Relaxed structures from a DFT study of these cases:
- a 2-atom Co cluster on graphene
- a single Co adatom on graphene
- a 3-atom Co cluster on graphene
- a 4-atom Co cluster on graphene
- a 5-atom Co cluster on graphene
- a 6-atom Co cluster on graphene

They can include metastable forms and reference structures, such as a clean host or a free molecule. Learned potentials proposed many of the starting structures, and made any amorphous part.

A slab (C50Co, net moment 3 μB), relaxed in r2SCAN+rVV10:
51
Lattice="12.2745 0 0 6.1372 10.63 0 0 0 18.5" pbc="T T F"
C 2.452 -0.001 1.993
C 4.904 0.001 2.007
C 1.228 0.709 1.992
C 3.68 0.71 1.996
C 6.123 0.717 2.017
C 8.604 0.717 2.031
C 11.051 0.71 2
C 1.228 2.126 1.994
C 3.681 2.126 1.994
C 6.133 2.129 2.005
C 8.593 2.133 2.01
C 11.049 2.126 2
C 2.455 2.836 1.993
C 4.908 2.837 1.995
C 7.365 2.84 2.005
C 9.822 2.836 2
C 12.276 2.836 1.996
C 2.454 4.252 1.993
C 4.909 4.253 1.991
C 7.364 4.253 1.996
C 9.82 4.252 1.996
C 12.274 4.252 1.996
C 3.683 4.961 1.99
C 6.137 4.962 1.991
C 8.595 4.961 1.995
C 11.048 4.96 1.995
C 13.502 4.961 1.995
C 3.683 6.377 1.99
C 6.138 6.378 1.989
C 8.592 6.377 1.993
C 11.046 6.376 1.996
C 13.501 6.377 1.999
C 4.911 7.085 1.988
C 7.366 7.086 1.99
C 9.82 7.085 1.996
C 12.273 7.085 2.001
C 14.731 7.084 1.997
C 4.912 8.502 1.99
C 7.365 8.503 1.99
C 9.819 8.502 1.998
C 12.269 8.499 2.014
C 14.732 8.498 2.008
C 6.14 9.213 1.99
C 8.592 9.213 1.993
C 11.044 9.211 2.008
C 13.501 9.202 2.035
C 15.963 9.208 1.999
C 6.138 10.629 1.993
C 15.963 10.629 2.011
C 7.36 0.004 2.067
Co 13.955 10.36 4.075

A slab (C50Co, net moment 2.7 μB), relaxed in r2SCAN+rVV10:
51
Lattice="12.2745 0 0 6.1372 10.63 0 0 0 18.5" pbc="T T F"
C 0 0 2.007
C 1.227 0.708 2.006
C 3.68 0.707 2.002
C 6.137 0.696 1.994
C 8.594 0.707 2.003
C 11.047 0.708 2.007
C 3.672 2.12 2.004
C 6.137 2.115 1.988
C 8.602 2.12 2.004
C 11.049 2.126 2.004
C 13.5 2.126 2.004
C 2.452 2.834 2.002
C 4.903 2.831 1.999
C 7.371 2.831 2
C 9.822 2.834 2.002
C 12.274 2.835 2.002
C 4.9 4.258 1.988
C 7.375 4.258 1.988
C 9.823 4.254 1.997
C 12.274 4.252 2
C 14.726 4.254 1.997
C 3.671 4.967 1.994
C 6.137 4.968 2
C 8.603 4.967 1.994
C 11.049 4.962 1.998
C 13.5 4.962 1.998
C 6.137 6.39 2.004
C 8.596 6.38 1.997
C 11.048 6.379 1.997
C 13.501 6.379 1.998
C 15.953 6.38 1.998
C 4.909 7.09 2.004
C 7.365 7.09 2.003
C 9.821 7.088 1.998
C 12.275 7.087 1.997
C 14.727 7.088 1.999
C 7.365 8.506 2.004
C 9.82 8.504 2
C 12.274 8.503 1.998
C 14.729 8.504 2.002
C 17.184 8.506 2.005
C 6.137 9.213 2.007
C 8.592 9.213 2.003
C 11.047 9.21 1.998
C 13.502 9.21 1.999
C 15.957 9.213 2.004
C 8.591 10.629 2.004
C 11.047 10.626 1.998
C 13.502 10.626 1.998
C 15.958 10.629 2.005
Co 6.138 3.546 3.735

A slab (C50Co, net moment 3 μB), relaxed in r2SCAN+rVV10:
51
Lattice="12.2745 0 0 6.1372 10.63 0 0 0 18.5" pbc="T T F"
C 0 0.001 1.99
C 9.82 0 1.99
C 1.228 0.708 1.992
C 3.681 0.705 1.999
C 6.139 0.705 1.999
C 8.593 0.708 1.992
C 11.047 0.709 1.989
C 1.227 2.126 1.994
C 3.679 2.12 2.011
C 6.14 2.12 2.01
C 8.592 2.126 1.994
C 11.047 2.126 1.99
C 2.451 2.833 2.004
C 4.91 2.821 2.03
C 7.368 2.832 2.004
C 9.821 2.834 1.991
C 12.274 2.834 1.992
C 7.371 4.252 2.009
C 9.822 4.251 1.993
C 12.272 4.251 1.993
C 14.723 4.252 2.01
C 3.67 4.968 2.029
C 6.15 4.968 2.028
C 8.596 4.961 1.998
C 11.047 4.961 1.992
C 13.498 4.961 1.999
C 6.14 6.383 2.009
C 8.592 6.378 1.997
C 11.046 6.378 1.993
C 13.501 6.378 1.998
C 15.954 6.384 2.01
C 4.91 7.092 2.004
C 7.367 7.09 1.998
C 9.819 7.086 1.994
C 12.274 7.086 1.994
C 14.727 7.09 1.999
C 4.91 8.505 1.995
C 7.365 8.506 1.993
C 9.82 8.503 1.994
C 12.274 8.503 1.994
C 14.729 8.507 1.993
C 6.138 9.214 1.992
C 8.593 9.212 1.992
C 11.047 9.212 1.994
C 13.501 9.212 1.992
C 15.956 9.214 1.992
C 8.591 10.628 1.993
C 11.047 10.629 1.998
C 13.504 10.628 1.993
C 4.91 4.253 2.067
Co 4.901 4.227 4.104

A slab (C50Co, net moment 1 μB), relaxed in PBEsol:
51
Lattice="12.294 0 0 6.147 10.6469 0 0 0 18.5294" pbc="T T F"
C 0 0 2.009
C 1.228 0.709 2.01
C 3.683 0.706 2.008
C 6.147 0.691 2.004
C 8.61 0.706 2.008
C 11.066 0.709 2.01
C 3.672 2.12 2.003
C 6.147 2.115 1.959
C 8.622 2.12 2.003
C 11.068 2.128 2.01
C 13.52 2.128 2.01
C 2.453 2.837 2.008
C 4.905 2.832 1.959
C 7.389 2.832 1.959
C 9.841 2.837 2.008
C 12.294 2.84 2.012
C 4.905 4.266 1.959
C 7.389 4.266 1.959
C 9.841 4.261 2.009
C 12.294 4.259 2.012
C 14.747 4.261 2.009
C 3.672 4.978 2.004
C 6.147 4.983 1.959
C 8.622 4.978 2.004
C 11.068 4.97 2.011
C 13.52 4.97 2.011
C 6.147 6.407 2.003
C 8.611 6.392 2.009
C 11.066 6.389 2.012
C 13.522 6.389 2.012
C 15.977 6.392 2.009
C 4.917 7.104 2.008
C 7.378 7.104 2.008
C 9.838 7.1 2.011
C 12.294 7.098 2.011
C 14.751 7.1 2.011
C 7.377 8.521 2.01
C 9.835 8.518 2.012
C 12.294 8.516 2.011
C 14.753 8.518 2.012
C 17.211 8.521 2.01
C 6.147 9.229 2.01
C 8.606 9.227 2.012
C 11.064 9.224 2.011
C 13.524 9.224 2.011
C 15.982 9.227 2.012
C 8.604 10.645 2.01
C 11.064 10.641 2.009
C 13.524 10.641 2.009
C 15.985 10.645 2.01
Co 6.147 3.55 3.444

A slab (C50Co, net moment 1 μB), relaxed in rev-vdW-DF2:
51
Lattice="12.3195 0 0 6.1598 10.669 0 0 0 18.5679" pbc="T T F"
C 0 0 2.017
C 1.231 0.711 2.016
C 3.691 0.708 2.009
C 6.16 0.693 2.005
C 8.628 0.708 2.009
C 11.089 0.711 2.016
C 3.681 2.125 2.002
C 6.16 2.12 1.966
C 8.639 2.125 2.001
C 11.09 2.133 2.015
C 13.549 2.133 2.015
C 2.459 2.843 2.009
C 4.916 2.838 1.962
C 7.403 2.838 1.962
C 9.861 2.843 2.009
C 12.319 2.845 2.018
C 4.916 4.274 1.966
C 7.403 4.274 1.966
C 9.861 4.269 2.011
C 12.319 4.266 2.019
C 14.778 4.269 2.011
C 3.68 4.988 2.005
C 6.16 4.992 1.962
C 8.64 4.988 2.005
C 11.09 4.98 2.017
C 13.549 4.98 2.017
C 6.16 6.419 2.002
C 8.628 6.405 2.011
C 11.089 6.402 2.019
C 13.55 6.402 2.019
C 16.011 6.405 2.011
C 4.927 7.118 2.009
C 7.392 7.118 2.009
C 9.858 7.115 2.017
C 12.32 7.113 2.021
C 14.781 7.115 2.017
C 7.392 8.538 2.015
C 9.855 8.536 2.018
C 12.319 8.534 2.019
C 14.784 8.536 2.018
C 17.247 8.538 2.015
C 6.16 9.248 2.016
C 8.623 9.247 2.018
C 11.087 9.243 2.017
C 13.552 9.243 2.017
C 16.016 9.247 2.017
C 8.622 10.667 2.015
C 11.086 10.663 2.011
C 13.553 10.663 2.01
C 16.017 10.667 2.015
Co 6.16 3.557 3.496

A slab (C50Co2, net moment 5 μB), relaxed in r2SCAN+rVV10:
52
Lattice="12.2745 0 0 6.1372 10.63 0 0 0 18.5" pbc="T T F"
C 8.591 0.701 1.866
C 8.593 2.133 1.865
C 7.356 2.846 1.934
C 9.828 2.846 1.934
C 13.494 10.618 1.933
C 15.965 10.619 1.936
C 1.229 0.707 2.046
C 3.677 0.706 2.045
C 6.125 0.701 1.986
C 11.056 0.702 1.991
C 1.232 2.129 2.045
C 3.681 2.128 2.046
C 6.128 2.132 1.99
C 11.059 2.133 1.987
C 2.454 2.836 2.047
C 4.896 2.842 2.031
C 12.287 2.843 2.029
C 2.456 4.254 2.036
C 4.907 4.256 2.022
C 7.364 4.268 1.969
C 9.824 4.265 1.97
C 12.279 4.256 2.021
C 3.68 4.961 2.027
C 6.136 4.964 2.003
C 8.591 4.966 1.971
C 11.047 4.963 2.002
C 13.503 4.963 2.026
C 3.684 6.379 2.012
C 6.138 6.38 2.011
C 8.593 6.381 1.999
C 11.049 6.381 2.01
C 13.503 6.379 2.011
C 4.909 7.084 2.011
C 7.363 7.085 2.011
C 9.819 7.086 2.011
C 12.273 7.084 2.01
C 14.729 7.083 1.999
C 4.911 8.501 2.004
C 7.367 8.503 2.027
C 9.818 8.502 2.025
C 12.274 8.502 2.003
C 14.731 8.498 1.972
C 6.14 9.209 2.023
C 8.59 9.21 2.035
C 11.041 9.209 2.02
C 13.498 9.199 1.97
C 15.958 9.197 1.971
C 6.151 10.622 2.032
C 8.592 10.629 2.047
C 11.034 10.622 2.028
Co 9.823 1.39 3.705
Co 7.368 1.453 3.7

A slab (C50Co2, net moment 4 μB), relaxed in r2SCAN+rVV10:
52
Lattice="12.2745 0 0 6.1372 10.63 0 0 0 18.5" pbc="T T F"
C 7.359 0.011 1.894
C 6.124 0.72 1.943
C 14.733 7.069 1.943
C 14.737 8.495 1.891
C 13.504 9.213 1.876
C 15.969 9.209 1.947
C 0.003 0.002 2.026
C 2.453 0.001 2.019
C 4.902 0.005 1.974
C 9.829 0.005 1.981
C 1.227 0.71 2.025
C 3.677 0.712 1.993
C 8.595 0.719 1.952
C 11.058 0.715 2.023
C 1.227 2.126 2.02
C 3.68 2.128 1.988
C 6.133 2.127 1.968
C 8.592 2.141 1.996
C 11.05 2.127 2.033
C 2.454 2.834 2.001
C 4.907 2.836 1.981
C 7.365 2.839 1.986
C 9.82 2.838 2.027
C 12.275 2.834 2.033
C 2.456 4.249 1.991
C 4.91 4.252 1.986
C 7.365 4.254 2.008
C 9.818 4.253 2.041
C 12.274 4.25 2.033
C 3.683 4.956 1.98
C 6.137 4.96 1.997
C 8.592 4.96 2.034
C 11.047 4.958 2.049
C 13.502 4.955 2.003
C 3.682 6.374 1.964
C 6.139 6.376 2.001
C 8.594 6.379 2.044
C 13.505 6.368 1.987
C 4.914 7.085 1.977
C 7.364 7.087 2.026
C 12.273 7.072 2.048
C 4.923 8.497 1.985
C 7.365 8.503 2.028
C 9.814 8.506 2.046
C 6.141 9.211 2.016
C 8.589 9.214 2.033
C 11.031 9.22 2.022
C 11.045 6.373 2.062
C 9.816 7.085 2.058
C 12.269 8.503 2.057
Co 14.539 9.819 3.582
Co 12.68 8.562 4.14

A slab (C50Co2, net moment 4.7 μB), relaxed in r2SCAN+rVV10:
52
Lattice="12.2745 0 0 6.1372 10.63 0 0 0 18.5" pbc="T T F"
C 6.129 2.113 1.938
C 8.6 2.113 1.932
C 7.365 2.829 1.864
C 7.365 4.258 1.864
C 6.129 4.973 1.936
C 8.601 4.974 1.935
C 0.001 -0.001 2.028
C 2.453 -0.001 2.028
C 1.227 0.708 2.036
C 3.679 0.706 2.021
C 6.135 0.694 1.974
C 8.594 0.693 1.972
C 11.05 0.706 2.021
C 1.227 2.125 2.045
C 3.67 2.118 2.024
C 11.059 2.118 2.025
C 2.451 2.834 2.041
C 4.898 2.828 1.982
C 9.831 2.829 1.98
C 12.278 2.834 2.041
C 4.899 4.258 1.983
C 9.831 4.259 1.979
C 12.278 4.253 2.04
C 14.726 4.253 2.042
C 3.67 4.968 2.026
C 11.059 4.968 2.023
C 13.502 4.961 2.045
C 6.135 6.393 1.973
C 8.594 6.393 1.973
C 11.05 6.38 2.021
C 13.502 6.378 2.036
C 15.954 6.38 2.022
C 4.91 7.091 2.006
C 7.365 7.095 1.974
C 9.82 7.09 2.005
C 12.276 7.087 2.028
C 14.728 7.087 2.028
C 7.365 8.508 2.003
C 9.82 8.507 2.015
C 12.274 8.503 2.015
C 14.729 8.503 2.015
C 17.184 8.507 2.014
C 6.137 9.214 2.015
C 8.592 9.214 2.015
C 11.047 9.21 2.015
C 13.502 9.208 2.003
C 15.957 9.21 2.014
C 11.047 10.626 2.007
C 13.502 10.622 1.974
C 15.957 10.626 2.005
Co 8.571 3.521 3.675
Co 6.152 3.568 3.68

A slab (C50Co2, net moment 4 μB), relaxed in r2SCAN+rVV10:
52
Lattice="12.2745 0 0 6.1372 10.63 0 0 0 18.5" pbc="T T F"
C 4.912 -0.001 2.005
C 7.363 -0.001 2.005
C 1.236 0.704 1.974
C 3.686 0.707 2
C 6.137 0.709 2.006
C 8.589 0.707 2
C 11.038 0.704 1.974
C 1.236 2.131 1.973
C 3.686 2.128 2
C 6.137 2.126 2.006
C 8.589 2.128 2.001
C 11.038 2.131 1.974
C 2.467 2.841 1.996
C 4.912 2.836 2.005
C 7.363 2.836 2.005
C 9.807 2.841 1.997
C 12.274 2.845 1.975
C 2.458 4.254 2.001
C 4.911 4.253 2.007
C 7.364 4.253 2.007
C 9.816 4.254 2.001
C 12.274 4.266 1.998
C 3.684 4.962 2.006
C 6.137 4.961 2.008
C 8.59 4.962 2.006
C 11.047 4.965 2.002
C 13.502 4.965 2.002
C 3.682 6.378 2.007
C 6.137 6.377 2.007
C 8.592 6.378 2.007
C 11.047 6.38 2.006
C 13.502 6.38 2.006
C 4.91 7.084 2.006
C 7.365 7.084 2.006
C 9.82 7.087 2.007
C 12.274 7.088 2.007
C 14.729 7.087 2.007
C 4.91 8.5 2.001
C 7.364 8.5 2.001
C 9.821 8.503 2.005
C 12.275 8.504 2.008
C 14.728 8.503 2.006
C 6.137 9.199 1.998
C 8.595 9.211 2.001
C 11.048 9.212 2.007
C 13.501 9.212 2.007
C 15.953 9.211 2.001
C 6.137 10.62 1.975
C 8.604 10.623 1.996
C 15.945 10.623 1.996
Co 12.275 1.417 3.624
Co 12.279 1.422 5.762

A slab (C50Co2, net moment 4 μB), relaxed in PBEsol:
52
Lattice="12.294 0 0 6.147 10.6469 0 0 0 18.5294" pbc="T T F"
C 13.525 9.229 1.796
C 7.372 0.01 1.895
C 6.134 0.725 1.926
C 14.758 7.08 1.93
C 12.284 8.51 1.919
C 14.758 8.509 1.903
C 2.457 0.002 2.046
C 4.912 0.013 1.971
C 9.843 0.005 1.999
C 3.684 0.715 2.009
C 8.611 0.721 1.97
C 11.072 0.714 2.045
C 1.229 2.129 2.038
C 3.687 2.132 2
C 6.144 2.135 1.963
C 8.606 2.139 2.007
C 11.066 2.131 2.048
C 2.458 2.838 2.015
C 4.915 2.843 1.985
C 7.377 2.844 1.988
C 9.836 2.841 2.039
C 12.295 2.839 2.044
C 2.46 4.255 1.997
C 4.918 4.26 1.994
C 7.376 4.26 2.011
C 9.834 4.258 2.044
C 12.295 4.256 2.031
C 3.689 4.965 1.988
C 6.147 4.969 2.005
C 8.605 4.968 2.035
C 11.064 4.965 2.045
C 13.525 4.962 1.998
C 3.69 6.384 1.971
C 6.147 6.387 2.019
C 8.605 6.388 2.043
C 11.06 6.38 2.039
C 13.531 6.376 1.961
C 4.921 7.096 2
C 7.376 7.098 2.043
C 9.832 7.096 2.044
C 12.295 7.082 1.999
C 4.925 8.513 2.022
C 11.055 9.236 2.018
C 15.993 9.227 1.983
C 0.002 0.001 2.056
C 1.23 0.71 2.052
C 7.376 8.517 2.058
C 9.827 8.517 2.054
C 6.149 9.227 2.052
C 8.603 9.228 2.062
Co 14.267 9.658 3.619
Co 12.415 8.637 3.89

A slab (C50Co2, net moment 4 μB), relaxed in rev-vdW-DF2:
52
Lattice="12.3195 0 0 6.1598 10.669 0 0 0 18.5679" pbc="T T F"
C 0.001 0.001 1.997
C 2.462 0.002 1.984
C 4.923 0.004 2.007
C 7.392 0.019 2.039
C 9.859 0.004 2.023
C 1.231 0.713 1.983
C 3.693 0.712 1.983
C 6.159 0.718 2.009
C 8.625 0.721 2.012
C 11.089 0.713 2.002
C 1.232 2.133 1.977
C 3.696 2.134 1.97
C 6.16 2.137 1.985
C 8.624 2.139 1.994
C 11.087 2.135 1.994
C 2.465 2.842 1.968
C 4.928 2.846 1.971
C 7.391 2.848 1.987
C 9.856 2.846 1.995
C 12.319 2.845 1.987
C 2.467 4.263 1.968
C 4.93 4.266 1.968
C 7.391 4.269 1.987
C 9.853 4.266 2.006
C 12.319 4.264 1.998
C 3.698 4.973 1.967
C 6.16 4.979 1.979
C 8.622 4.979 2.002
C 11.085 4.973 2.023
C 13.555 4.971 1.987
C 3.7 6.395 1.983
C 6.16 6.402 1.987
C 8.621 6.402 2.008
C 13.564 6.386 2.017
C 4.931 7.111 1.994
C 7.391 7.114 1.996
C 9.85 7.111 2.028
C 14.791 7.095 2.014
C 4.934 8.534 2.016
C 7.39 8.535 1.994
C 9.847 8.539 2.013
C 6.162 9.248 2
C 8.619 9.249 1.992
C 11.071 9.256 2.036
C 16.028 9.251 2.048
C 11.077 6.392 2.056
C 12.322 7.101 2.098
C 12.304 8.538 2.118
C 14.793 8.528 2.096
C 13.557 9.261 2.119
Co 12.34 7.818 4.085
Co 14.12 8.891 4.089

A slab (C50Co2, net moment 4 μB), relaxed in PBEsol:
52
Lattice="12.294 0 0 6.147 10.6469 0 0 0 18.5294" pbc="T T F"
C 4.92 -0.001 2.003
C 7.374 -0.001 2.004
C 1.24 0.704 1.99
C 3.693 0.708 2.003
C 6.147 0.71 2.004
C 8.602 0.708 2.003
C 11.054 0.704 1.99
C 1.24 2.135 1.99
C 3.692 2.131 2.003
C 6.147 2.13 2.004
C 8.602 2.131 2.004
C 11.054 2.135 1.99
C 2.472 2.847 2.005
C 4.92 2.84 2.004
C 7.374 2.84 2.004
C 9.822 2.847 2.006
C 12.294 2.851 1.993
C 2.462 4.261 2.005
C 4.919 4.26 2.005
C 7.375 4.26 2.005
C 9.832 4.261 2.005
C 12.294 4.274 2.008
C 3.69 4.97 2.005
C 6.147 4.969 2.005
C 8.604 4.97 2.005
C 11.064 4.973 2.006
C 13.524 4.973 2.006
C 3.688 6.388 2.006
C 6.147 6.387 2.006
C 8.606 6.388 2.006
C 11.064 6.391 2.006
C 13.524 6.391 2.006
C 4.917 7.096 2.005
C 7.377 7.096 2.005
C 9.835 7.098 2.006
C 12.294 7.099 2.006
C 14.753 7.098 2.006
C 4.917 8.513 2.005
C 7.377 8.513 2.005
C 9.837 8.516 2.005
C 12.294 8.518 2.005
C 14.751 8.516 2.005
C 6.147 9.212 2.007
C 8.609 9.225 2.004
C 11.066 9.227 2.005
C 13.523 9.227 2.005
C 15.979 9.225 2.005
C 6.147 10.635 1.991
C 8.619 10.639 2.005
C 15.969 10.639 2.005
Co 12.296 1.42 3.606
Co 12.301 1.421 5.634

A slab (C50Co2, net moment 4 μB), relaxed in rev-vdW-DF2:
52
Lattice="12.3195 0 0 6.1598 10.669 0 0 0 18.5679" pbc="T T F"
C 4.93 -0.001 2.012
C 7.39 -0.001 2.012
C 1.241 0.706 1.981
C 3.699 0.71 2.006
C 6.16 0.711 2.014
C 8.62 0.71 2.006
C 11.078 0.706 1.98
C 1.241 2.139 1.981
C 3.699 2.136 2.006
C 6.16 2.134 2.013
C 8.62 2.135 2.006
C 11.078 2.139 1.98
C 4.93 2.846 2.012
C 7.39 2.846 2.012
C 2.475 2.852 2.001
C 9.844 2.852 2.001
C 12.319 2.855 1.983
C 2.467 4.27 2.008
C 4.929 4.268 2.015
C 7.391 4.268 2.015
C 9.852 4.269 2.007
C 12.319 4.281 2.004
C 3.697 4.98 2.014
C 6.16 4.979 2.017
C 8.622 4.98 2.014
C 11.088 4.983 2.009
C 13.552 4.983 2.009
C 3.696 6.401 2.016
C 6.16 6.4 2.016
C 8.624 6.401 2.015
C 11.087 6.404 2.015
C 13.552 6.404 2.015
C 4.928 7.111 2.015
C 7.392 7.111 2.014
C 9.856 7.113 2.016
C 12.319 7.114 2.016
C 14.783 7.113 2.016
C 4.928 8.531 2.009
C 7.392 8.531 2.009
C 9.857 8.534 2.014
C 12.319 8.535 2.017
C 14.782 8.534 2.014
C 6.16 9.233 2.004
C 8.627 9.245 2.008
C 11.088 9.246 2.015
C 13.55 9.246 2.015
C 16.012 9.245 2.008
C 6.16 10.659 1.984
C 8.635 10.662 2.001
C 16.004 10.662 2.001
Co 12.318 1.423 3.665
Co 12.315 1.427 5.713

A slab (C50Co3, net moment 6 μB), relaxed in r2SCAN+rVV10:
53
Lattice="12.2745 0 0 6.1372 10.63 0 0 0 18.5" pbc="T T F"
C 8.592 10.624 1.749
C 3.689 0.706 1.832
C 8.588 9.199 1.844
C 4.927 0.001 1.914
C 1.215 0.714 1.882
C 13.491 2.141 1.936
C 7.354 8.491 1.93
C 9.824 8.492 1.939
C 7.369 0.002 2.027
C 6.149 0.714 1.979
C 8.591 0.711 2.04
C 11.034 0.714 2.033
C 3.689 2.135 1.978
C 6.146 2.13 1.992
C 8.593 2.128 2.025
C 11.041 2.129 2.008
C 2.447 2.844 2.002
C 4.919 2.841 2.006
C 7.367 2.837 2.015
C 9.816 2.836 2.02
C 12.266 2.841 1.985
C 4.914 4.256 2.039
C 7.367 4.253 2.018
C 9.82 4.253 2.017
C 12.274 4.256 2.023
C 14.729 4.265 2.045
C 6.138 4.96 2.031
C 8.591 4.958 2.011
C 11.045 4.96 2.028
C 13.5 4.964 2.045
C 6.137 6.377 2.021
C 8.594 6.373 1.989
C 11.049 6.376 2.031
C 4.908 7.084 2.042
C 7.362 7.08 1.979
C 9.819 7.072 1.996
C 12.275 7.085 2.048
C 4.907 8.501 2.038
C 12.286 8.499 2.036
C 6.132 9.2 1.985
C 11.054 9.206 1.968
C 13.503 9.212 2.048
C 18.405 10.629 2
C 9.818 0.002 2.054
C 3.681 4.964 2.055
C 3.682 6.38 2.062
C 13.504 6.381 2.061
C 14.728 7.087 2.069
C 14.732 8.506 2.067
C 15.954 9.212 2.06
Co 9.575 10.098 3.599
Co 1.25 0.364 3.947
Co 3.069 1.764 4.08

A slab (C50Co3, net moment 5 μB), relaxed in r2SCAN+rVV10:
53
Lattice="12.2745 0 0 6.1372 10.63 0 0 0 18.5" pbc="T T F"
C 11.054 4.947 1.937
C 8.577 6.377 1.939
C 11.052 6.375 1.87
C 9.815 7.09 1.87
C 12.29 7.088 1.939
C 9.813 8.517 1.937
C 2.452 0.001 2.006
C 4.91 0.015 2.021
C 7.368 0.003 2.035
C 9.82 0 2.035
C 12.273 0 2.017
C 1.225 0.71 2.015
C 3.682 0.713 2.02
C 6.139 0.713 2.035
C 8.593 0.708 2.04
C 11.047 0.708 2.028
C 1.23 2.124 2.015
C 3.682 2.127 2.028
C 6.136 2.126 2.04
C 8.591 2.122 2.035
C 11.047 2.122 2.02
C 2.456 2.834 2.017
C 4.91 2.835 2.035
C 7.362 2.832 2.035
C 9.819 2.82 2.021
C 12.278 2.833 2.006
C 2.458 4.25 2.006
C 7.352 4.244 2.022
C 9.818 4.238 1.973
C 12.286 4.242 1.976
C 4.908 4.251 2.029
C 3.683 4.96 2.018
C 6.133 4.959 2.022
C 8.581 4.952 1.975
C 13.508 4.957 1.98
C 3.684 6.377 2.017
C 6.134 6.38 2.008
C 13.515 6.373 1.977
C 4.908 7.088 2.017
C 7.352 7.092 1.978
C 14.732 7.085 2.007
C 4.909 8.504 2.018
C 7.358 8.508 1.98
C 12.285 8.512 1.974
C 14.733 8.506 2.022
C 6.134 9.215 2.006
C 8.581 9.222 1.976
C 11.049 9.227 1.972
C 13.515 9.221 2.022
C 15.958 9.214 2.029
Co 9.831 5.672 3.648
Co 11.038 7.789 3.647
Co 10.435 6.731 5.551

A slab (C50Co3, net moment 5 μB), relaxed in r2SCAN+rVV10:
53
Lattice="12.2745 0 0 6.1372 10.63 0 0 0 18.5" pbc="T T F"
C 3.687 0.694 1.88
C 3.68 2.124 1.859
C 13.491 2.129 1.938
C 2.444 2.845 1.861
C 14.722 4.27 1.912
C 13.501 4.967 1.945
C 11.059 10.617 1.926
C 1.219 0.704 1.992
C 6.145 0.701 1.964
C 8.594 0.708 2.03
C 11.045 0.707 2.043
C 6.153 2.118 2
C 8.595 2.125 2.042
C 11.044 2.128 2.025
C 4.919 2.836 1.964
C 7.371 2.834 2.042
C 9.82 2.837 2.037
C 12.262 2.843 1.984
C 4.91 4.264 2.036
C 9.819 4.253 2.028
C 12.269 4.254 1.967
C 3.676 4.971 1.981
C 8.592 4.962 2.046
C 11.044 4.963 1.997
C 8.592 6.378 2.042
C 11.046 6.378 1.994
C 13.501 6.383 1.976
C 15.955 6.383 2.014
C 9.82 7.085 2.011
C 12.274 7.087 1.984
C 14.728 7.09 1.998
C 7.365 8.501 2.046
C 9.819 8.499 1.989
C 12.278 8.502 1.981
C 14.731 8.505 2.014
C 8.593 9.199 2.007
C 11.052 9.21 1.962
C 13.505 9.21 1.994
C 15.957 9.213 2.04
C 8.59 10.619 1.956
C 13.507 10.626 1.997
C 15.957 10.629 2.043
C 18.401 10.624 2.046
C 7.369 4.255 2.054
C 6.143 4.967 2.066
C 6.138 6.38 2.068
C 4.91 7.088 2.053
C 7.367 7.087 2.058
C 4.909 8.503 2.056
C 6.135 9.211 2.056
Co 2.614 1.555 3.553
Co 4.57 2.855 3.961
Co 3.222 2.013 5.62

A slab (C50Co3, net moment 5 μB), relaxed in r2SCAN+rVV10:
53
Lattice="12.2745 0 0 6.1372 10.63 0 0 0 18.5" pbc="T T F"
C 3.687 0.704 1.94
C 1.225 2.115 1.934
C 3.694 2.11 1.911
C 2.459 2.82 1.86
C 14.727 4.252 1.865
C 13.492 4.972 1.891
C 13.497 6.394 1.935
C 7.366 0.001 2.012
C 9.819 0.001 2.037
C 1.228 0.694 1.976
C 6.14 0.705 1.998
C 8.592 0.709 2.038
C 11.045 0.708 2.037
C 6.14 2.121 2.018
C 11.037 2.12 2.044
C 4.915 2.823 1.987
C 12.266 2.831 1.992
C 4.92 4.247 2.046
C 12.264 4.256 1.965
C 3.688 4.969 1.972
C 11.036 4.968 2.015
C 8.592 6.378 2.044
C 11.043 6.38 1.996
C 15.958 6.396 1.995
C 4.912 7.093 2.036
C 7.365 7.086 2.044
C 9.818 7.088 2.013
C 12.275 7.091 1.968
C 14.727 7.097 1.964
C 7.365 8.503 2.021
C 9.819 8.503 1.993
C 12.274 8.508 1.982
C 14.728 8.51 1.993
C 17.184 8.508 2.033
C 6.139 9.212 2.028
C 8.592 9.209 1.992
C 11.047 9.211 1.983
C 13.501 9.216 1.992
C 15.957 9.215 2.022
C 6.137 10.627 2.017
C 8.591 10.624 1.959
C 11.05 10.626 1.973
C 8.591 2.126 2.057
C 7.366 2.834 2.057
C 9.818 2.834 2.058
C 7.367 4.252 2.072
C 9.817 4.254 2.051
C 6.147 4.963 2.071
C 8.594 4.963 2.062
C 6.142 6.379 2.054
Co 13.715 3.593 3.564
Co 3.586 4.547 3.962
Co 14.443 3.847 5.627

A slab (C50Co3, net moment 5.7 μB), relaxed in r2SCAN+rVV10:
53
Lattice="12.2745 0 0 6.1372 10.63 0 0 0 18.5" pbc="T T F"
C 3.691 0.706 1.838
C 8.589 9.2 1.849
C 8.591 10.622 1.757
C 4.924 -0.001 1.921
C 1.217 0.715 1.891
C 13.489 2.14 1.933
C 7.353 8.49 1.937
C 9.824 8.491 1.931
C 7.367 0.002 2.031
C 6.15 0.714 1.99
C 8.592 0.711 2.043
C 11.035 0.715 2.033
C 3.687 2.136 1.991
C 6.144 2.129 2
C 8.592 2.127 2.027
C 11.039 2.129 2.006
C 2.448 2.844 2.007
C 4.921 2.844 2.011
C 7.367 2.837 2.017
C 9.816 2.837 2.018
C 12.267 2.841 1.981
C 4.913 4.255 2.039
C 7.365 4.252 2.018
C 9.819 4.252 2.013
C 12.272 4.256 2.018
C 14.728 4.265 2.045
C 6.14 4.961 2.03
C 8.592 4.959 2.007
C 11.047 4.96 2.021
C 13.501 4.965 2.04
C 6.136 6.376 2.022
C 8.592 6.372 1.984
C 11.048 6.376 2.022
C 4.909 7.085 2.043
C 7.363 7.08 1.98
C 9.821 7.072 1.988
C 12.277 7.086 2.039
C 4.907 8.5 2.04
C 12.286 8.498 2.028
C 6.134 9.201 1.991
C 11.056 9.204 1.961
C 13.506 9.212 2.045
C 18.403 10.628 2.003
C 9.816 0.001 2.055
C 3.681 4.965 2.054
C 13.504 6.38 2.054
C 15.956 6.379 2.061
C 14.73 7.088 2.065
C 14.732 8.505 2.064
C 15.956 9.213 2.061
Co 9.578 10.102 3.591
Co 1.242 0.388 3.952
Co 3.093 1.759 4.056
